Relaxed structures from a DFT study of these cases:
- tetrakis(dimethylamido)molybdenum adsorbed on hydroxylated monoclinic ZrO2(-111), with 4.5 bridging OH per nm²
- the reaction O-H* + Mo(NMe2)4 → O-Mo(NMe2)3* + HNMe2 (Mo(NMe2)4 = tetrakis(dimethylamido)molybdenum) on hydroxylated monoclinic ZrO2(-111), with 4.5 bridging OH per nm²
- the reaction Mo(NMe2)4 → Mo(NMe2)3* + NMe2* (with further changes of bonds; Mo(NMe2)4 = tetrakis(dimethylamido)molybdenum) on hydroxylated monoclinic ZrO2(-111), with 4.5 bridging OH per nm²

They can include metastable forms and reference structures, such as a clean host or a free molecule. Learned potentials proposed many of the starting structures, and made any amorphous part.

A slab (C6H29MoN3O78Zr36), relaxed in r2SCAN+rVV10 with the first 45 atoms held:
153
Lattice="11.9703 0 0 -4.9808 11.1149 0 0 0 32.5" pbc="T T F"
H 0.136 2.003 6.001
H 6.455 5.707 6.001
H 0.808 9.414 6
H 7.439 2.71 6.131
H 1.79 6.416 6.131
H -3.862 10.115 6.135
O -0.314 2.757 6.399
O 6.005 6.461 6.4
O 0.357 10.167 6.4
O 7.946 3.331 6.665
O 2.297 7.037 6.664
O -3.355 10.739 6.665
O 10.665 0.424 7.316
O 5.014 4.129 7.315
O -0.636 7.834 7.316
O 4.15 0.677 7.63
O 8.146 0.699 7.563
Zr 9.684 2.355 7.648
O -1.501 4.382 7.631
O 2.496 4.404 7.561
Zr 4.033 6.059 7.648
O -3.154 8.109 7.562
O 4.819 8.087 7.63
Zr -1.617 9.764 7.648
Zr 3.741 2.632 8.046
Zr -1.91 6.337 8.046
Zr 4.411 10.042 8.046
Zr 6.226 0.108 8.101
Zr 0.575 3.813 8.1
Zr 6.894 7.518 8.101
O 1.75 2.014 8.175
O 8.07 5.719 8.178
O 2.42 9.424 8.178
Zr 0.501 0.4 8.405
Zr 6.821 4.106 8.405
Zr 1.17 7.811 8.405
O 5.89 2.14 8.743
O 0.24 5.845 8.743
O 6.559 9.55 8.743
O -0.659 2.231 9.026
O 5.661 5.936 9.027
O 0.01 9.641 9.027
O 8.57 3.07 9.241
O 2.919 6.775 9.241
O -2.731 10.48 9.24
O 3.792 3.022 9.975
O -1.861 6.705 10.006
O 4.478 10.418 9.987
O 6.674 0.177 10.296
O 1.024 3.913 10.308
O 7.371 7.593 10.342
O 6.575 4.034 10.543
O 0.906 7.721 10.539
O 0.247 0.307 10.551
Zr 5.555 2.027 10.836
Zr -0.1 5.738 10.852
Zr 6.241 9.437 10.856
O 4.242 0.469 11.038
O -1.412 4.169 11.045
O 4.934 7.875 11.024
Zr -0.261 2.332 11.145
Zr 6.047 6.036 11.181
Zr 2.975 7.272 11.242
Zr 0.382 9.737 11.161
Zr 8.615 3.532 11.285
Zr -2.685 10.98 11.282
O 9.75 1.723 11.436
O 4.09 5.455 11.409
O -1.58 9.129 11.414
Zr 8.42 0.161 11.556
Zr 2.77 3.87 11.565
Zr -2.866 7.551 11.627
O 1.79 1.895 11.881
O 8.12 5.546 11.945
O 2.454 9.285 11.864
O 7.279 1.973 12.052
O 1.661 5.721 12.112
O -4.003 9.389 12.151
O 4.561 2.984 12.395
O -1.08 6.601 12.481
O 5.226 10.303 12.451
O -0.217 2.84 13.137
O 6.119 6.472 13.222
O 0.415 10.152 13.17
O 3.386 7.398 13.387
O -2.334 11.074 13.41
O 8.847 3.573 13.503
O 8.095 0.038 13.642
O 2.468 3.802 13.674
O -3.195 7.419 13.769
Zr 2.179 9.218 14.008
Zr 1.459 1.883 14.129
Zr 7.846 5.428 14.08
O 0.245 0.201 14.334
Zr 4.557 3.262 14.347
Zr 2.259 5.842 14.285
O 0.967 7.612 14.282
Zr -3.54 9.517 14.334
O 5.64 1.426 14.444
Zr 7.632 1.97 14.382
Zr -1.036 7.013 14.425
Zr 5.249 10.686 14.393
O 6.578 3.848 14.56
Zr -0.711 10.982 14.739
Zr -1.341 3.348 14.766
O 4.221 5.261 14.787
Zr 5.014 7.284 14.8
O -1.466 8.938 14.802
O 9.724 1.518 14.937
O 6.507 8.914 14.867
O 0.344 5.341 15.002
O -2.189 5.338 15.137
O 4.002 9.199 15.113
O 3.294 1.816 15.171
O 0.451 2.797 15.643
O 1.104 10.125 15.724
O 6.76 6.348 15.8
O 3.108 6.9 16.042
O -2.642 10.549 16.056
H 1.662 10.826 16.114
H 7.239 7.093 16.181
H 1.896 0.194 16.449
O 7.505 1.551 16.39
H 2.695 7.702 16.385
H 6.664 1.779 16.798
Mo -0.251 4.837 16.784
H 2.265 3.08 16.911
H -2.822 6.694 17.005
N 10.238 3.475 17.205
H -2.072 8.306 17.196
H 8.585 4.794 17.281
H 0.312 8.478 17.312
H -0.455 1.809 17.422
N -0.753 6.65 17.375
C -2.069 7.266 17.542
H 9.786 1.496 17.722
C 10.605 2.211 17.86
C 2.245 3.506 17.908
C 9.04 4 17.867
H 1.251 7.079 17.871
C 0.271 7.555 17.903
H 8.308 3.191 17.957
H 3.173 4.066 18.089
N 1.107 4.395 18.064
H 2.202 2.687 18.64
H -2.34 7.265 18.606
H 10.76 2.364 18.938
H 9.26 4.38 18.876
H 0.048 7.829 18.943
C 1.047 4.908 19.429
H 0.157 5.517 19.581
H 1.933 5.512 19.661
H 1.019 4.073 20.138

A slab (C6H29MoN3O78Zr36), relaxed in r2SCAN+rVV10 with the first 45 atoms held:
153
Lattice="11.9703 0 0 -4.9808 11.1149 0 0 0 32.5" pbc="T T F"
H 0.136 2.003 6.001
H 6.455 5.707 6.001
H 0.808 9.414 6
H 7.439 2.71 6.131
H 1.79 6.416 6.131
H -3.862 10.115 6.135
O -0.314 2.757 6.399
O 6.005 6.461 6.4
O 0.357 10.167 6.4
O 7.946 3.331 6.665
O 2.297 7.037 6.664
O -3.355 10.739 6.665
O 10.665 0.424 7.316
O 5.014 4.129 7.315
O -0.636 7.834 7.316
O 4.15 0.677 7.63
O 8.146 0.699 7.563
Zr 9.684 2.355 7.648
O -1.501 4.382 7.631
O 2.496 4.404 7.561
Zr 4.033 6.059 7.648
O -3.154 8.109 7.562
O 4.819 8.087 7.63
Zr -1.617 9.764 7.648
Zr 3.741 2.632 8.046
Zr -1.91 6.337 8.046
Zr 4.411 10.042 8.046
Zr 6.226 0.108 8.101
Zr 0.575 3.813 8.1
Zr 6.894 7.518 8.101
O 1.75 2.014 8.175
O 8.07 5.719 8.178
O 2.42 9.424 8.178
Zr 0.501 0.4 8.405
Zr 6.821 4.106 8.405
Zr 1.17 7.811 8.405
O 5.89 2.14 8.743
O 0.24 5.845 8.743
O 6.559 9.55 8.743
O -0.659 2.231 9.026
O 5.661 5.936 9.027
O 0.01 9.641 9.027
O 8.57 3.07 9.241
O 2.919 6.775 9.241
O -2.731 10.48 9.24
O 3.788 3.021 9.977
O -1.861 6.702 10.007
O 4.479 10.414 9.984
O 6.669 0.176 10.293
O 1.024 3.914 10.312
O 7.373 7.591 10.341
O 6.575 4.034 10.542
O 0.906 7.719 10.539
O 0.249 0.307 10.552
Zr 5.55 2.028 10.837
Zr -0.098 5.74 10.855
Zr 6.244 9.434 10.854
O 4.24 0.471 11.047
O 4.935 7.876 11.027
Zr -0.26 2.331 11.145
O -1.409 4.169 11.055
Zr 6.047 6.035 11.178
Zr 2.975 7.276 11.245
Zr 0.382 9.735 11.161
Zr 8.616 3.53 11.282
Zr -2.686 10.977 11.286
O 9.749 1.723 11.431
O 4.089 5.459 11.408
O -1.582 9.128 11.41
Zr 8.418 0.16 11.547
Zr 2.771 3.873 11.57
Zr -2.863 7.549 11.629
O 1.788 1.897 11.888
O 8.124 5.543 11.942
O 2.45 9.284 11.867
O 7.278 1.973 12.045
O 1.664 5.724 12.119
O -4.002 9.382 12.155
O 4.568 3.004 12.397
O 5.228 10.312 12.439
O -1.075 6.606 12.485
O -0.232 2.811 13.145
O 6.128 6.464 13.218
O 0.406 10.14 13.168
O 3.392 7.402 13.395
O -2.355 11.07 13.416
O 8.826 3.563 13.504
O 8.102 0.039 13.623
O 2.464 3.799 13.681
O -3.197 7.401 13.775
Zr 2.163 9.232 14.022
Zr 1.453 1.873 14.134
Zr 7.852 5.431 14.074
Zr 2.273 5.845 14.291
O 0.973 7.611 14.304
Zr -3.55 9.506 14.344
O 0.236 0.193 14.367
O 5.627 1.419 14.381
Zr 7.598 1.959 14.371
Zr 4.55 3.251 14.355
Zr -1.036 7.016 14.435
Zr 5.239 10.683 14.379
O 6.582 3.836 14.633
Zr -0.718 10.977 14.747
Zr -1.35 3.328 14.769
O 4.224 5.251 14.799
Zr 5.026 7.306 14.792
O -1.474 8.938 14.785
O 6.481 8.894 14.793
O 9.7 1.512 14.988
O 0.351 5.335 14.996
O -2.177 5.316 15.135
O 3.989 9.222 15.129
O 3.29 1.812 15.176
O 0.433 2.787 15.651
O 1.078 10.146 15.712
O 6.717 6.298 15.804
O 3.137 6.905 16.052
O -2.639 10.542 16.059
H 1.593 10.901 16.097
H 6.38 5.498 16.227
O 7.383 1.343 16.334
H 2.732 7.712 16.392
H 1.902 0.187 16.456
H 8.236 1.222 16.76
Mo -0.297 4.876 16.754
H 2.213 3.123 16.937
H -2.908 6.8 16.864
N 10.209 3.495 17.221
H -2.138 8.368 17.207
H 0.224 8.543 17.244
H 8.6 4.857 17.279
N -0.825 6.705 17.283
H -0.432 1.886 17.497
C -2.153 7.304 17.464
C 8.991 4.015 17.845
H 1.173 7.15 17.796
C 0.188 7.616 17.827
H 9.85 1.535 17.918
C 10.639 2.299 17.948
H 8.221 3.234 17.866
C 2.188 3.568 17.926
H 3.116 4.128 18.103
N 1.053 4.467 18.056
H -2.449 7.216 18.518
H 2.136 2.765 18.674
H 9.166 4.341 18.881
H -0.045 7.877 18.868
H 10.83 2.524 19.007
C 0.991 5.016 19.406
H 0.096 5.621 19.544
H 1.871 5.634 19.62
H 0.974 4.2 20.138

A slab (C8H36MoN4O78Zr36), relaxed in r2SCAN+rVV10 with the first 45 atoms held:
163
Lattice="11.9703 0 0 -4.9808 11.1149 0 0 0 32.5" pbc="T T F"
H 0.136 2.003 6.001
H 6.455 5.707 6.001
H 0.808 9.414 6
H 7.439 2.71 6.131
H 1.79 6.416 6.131
H -3.862 10.115 6.135
O -0.314 2.757 6.399
O 6.005 6.461 6.4
O 0.357 10.167 6.4
O 7.946 3.331 6.665
O 2.297 7.037 6.664
O -3.355 10.739 6.665
O 10.665 0.424 7.316
O 5.014 4.129 7.315
O -0.636 7.834 7.316
O 4.15 0.677 7.63
O 8.146 0.699 7.563
Zr 9.684 2.355 7.648
O -1.501 4.382 7.631
O 2.496 4.404 7.561
Zr 4.033 6.059 7.648
O -3.154 8.109 7.562
O 4.819 8.087 7.63
Zr -1.617 9.764 7.648
Zr 3.741 2.632 8.046
Zr -1.91 6.337 8.046
Zr 4.411 10.042 8.046
Zr 6.226 0.108 8.101
Zr 0.575 3.813 8.1
Zr 6.894 7.518 8.101
O 1.75 2.014 8.175
O 8.07 5.719 8.178
O 2.42 9.424 8.178
Zr 0.501 0.4 8.405
Zr 6.821 4.106 8.405
Zr 1.17 7.811 8.405
O 5.89 2.14 8.743
O 0.24 5.845 8.743
O 6.559 9.55 8.743
O -0.659 2.231 9.026
O 5.661 5.936 9.027
O 0.01 9.641 9.027
O 8.57 3.07 9.241
O 2.919 6.775 9.241
O -2.731 10.48 9.24
O 3.787 2.997 9.988
O -1.854 6.724 10.002
O 4.469 10.415 9.983
O 6.677 0.194 10.306
O 1.03 3.897 10.337
O 7.362 7.595 10.316
O 0.249 0.31 10.544
O 6.566 4.024 10.543
O 0.912 7.726 10.546
Zr 5.557 2.026 10.835
Zr 6.246 9.427 10.841
Zr -0.118 5.762 10.9
O -1.406 4.172 11.035
O 4.919 7.879 11.028
O 4.243 0.464 11.064
Zr -0.276 2.333 11.152
Zr 6.045 6.049 11.157
Zr 2.969 7.255 11.249
Zr 0.399 9.747 11.162
Zr 8.618 3.552 11.252
Zr -2.685 10.939 11.284
O 9.738 1.731 11.389
O 4.083 5.431 11.398
O -1.553 9.145 11.429
Zr 8.431 0.163 11.567
Zr 2.766 3.869 11.586
Zr -2.836 7.562 11.625
O 1.783 1.839 11.911
O 8.111 5.584 11.895
O 2.467 9.282 11.857
O 7.29 1.987 12.099
O 1.651 5.711 12.128
O -4.003 9.383 12.113
O 4.559 2.919 12.421
O 5.247 10.347 12.423
O -1.089 6.635 12.511
O -0.231 2.78 13.178
O 6.09 6.502 13.171
O 0.462 10.199 13.181
O 8.951 3.61 13.373
O 3.308 7.361 13.394
O -2.386 11.016 13.518
O 8.101 0.041 13.663
O 2.414 3.743 13.674
O -3.16 7.475 13.753
Zr 1.499 1.768 14.04
Zr 7.822 5.478 14.001
Zr 2.188 9.178 13.996
Zr 7.8 2.072 14.312
Zr 4.596 3.266 14.35
Zr 2.087 5.776 14.333
O 6.603 3.883 14.378
O 0.927 7.593 14.404
Zr -3.575 9.413 14.41
Zr 5.252 10.643 14.367
O 0.293 0.134 14.58
Zr -1.078 7.009 14.603
Zr -1.345 3.552 14.739
O 6.402 8.828 14.678
O 5.856 1.503 14.82
O 9.844 1.494 14.785
O 0.163 5.177 14.794
O 4.172 5.194 14.772
Zr 4.944 7.26 14.752
Zr -0.592 11.031 14.786
O 3.328 1.768 15.038
O -2.348 5.396 14.989
O -1.442 9.084 15.022
O 3.955 9.195 15.14
O 1.171 10.053 15.7
O 0.341 2.616 15.768
O 6.624 6.283 15.769
O 8.696 3.093 16.047
O 3.086 6.821 16.039
H 0.053 1.826 16.239
H 6.278 5.491 16.197
H 1.73 10.665 16.186
H 8.242 3.852 16.428
H 2.691 7.614 16.414
O -3.428 9.036 16.487
H 1.564 0.212 16.89
H 7.692 8.878 16.909
N -1.395 6.994 17.091
N -1.315 11.098 17.118
H 2.448 1.721 17.179
H 0.692 6.598 17.24
H 8.466 6.707 17.155
H 9.424 5.23 17.279
H 1.421 8.467 17.305
C 2.393 0.66 17.435
H 4.739 1.785 17.372
H -0.337 5.185 17.378
C -0.254 6.247 17.643
C -2.595 6.282 17.572
H 5.673 0.32 17.738
Mo -1.527 9.035 17.71
C 4.69 0.779 17.809
C 1.451 8.772 18.344
H 2.145 9.621 18.431
H 2.178 0.586 18.511
H -2.647 6.305 18.666
H -0.212 6.312 18.739
H -4.26 9.889 18.668
N 0.109 9.137 18.763
H 4.449 0.899 18.872
H 1.853 7.961 18.966
H 7.346 8.236 19.236
N -2.575 8.795 19.314
C -3.993 9.124 19.395
C 0.218 9.743 20.092
H 0.932 10.575 20.076
H -1.21 7.614 20.408
H -4.233 9.514 20.392
H -0.743 10.121 20.432
C -2.213 8.023 20.501
H -2.911 7.188 20.641
H 0.597 9.017 20.824
H -2.266 8.639 21.409
